Relaxed surfaces of TaC (Fm-3m)

Miller indices refer to the conventional cell with roughly a = 4.5 Å. A slab's termination, or an adsorbate's site, needn't be the most stable one. Unless it was free, the lattice is the bulk crystal's, which may come from another functional.

A (100) slab with CO added as an adsorbate (C17OTa16), relaxed in r2SCAN with the first 16 atoms held:
34
Lattice="6.3104 0 0 0 6.3104 0 0 0 21.5932" pbc="T T F"
C 1.578 1.578 6.149
C 4.733 1.578 6.149
C 1.578 4.733 6.149
C 4.733 4.733 6.149
Ta 0 0 6.341
Ta 3.155 0 6.341
Ta 0 3.155 6.341
Ta 3.155 3.155 6.341
C 0 0 8.377
C 3.155 0 8.377
C 0 3.155 8.377
C 3.155 3.155 8.377
Ta 1.578 1.578 8.513
Ta 4.733 1.578 8.513
Ta 1.578 4.733 8.513
Ta 4.733 4.733 8.513
Ta 0.044 3.2 10.601
Ta 3.111 3.199 10.601
Ta 0.044 6.266 10.601
Ta 3.111 6.266 10.601
C 1.578 1.578 10.719
C 4.733 1.578 10.704
C 1.577 4.733 10.672
C 4.733 4.733 10.719
Ta 4.733 1.577 12.734
Ta 1.577 1.577 12.752
Ta 4.733 4.733 12.752
C 3.165 0.01 12.937
C 6.3 0.01 12.936
C 3.166 3.144 12.936
C 6.3 3.145 12.936
Ta 1.577 4.733 12.859
C 1.577 4.723 15.054
O 1.576 4.714 16.192
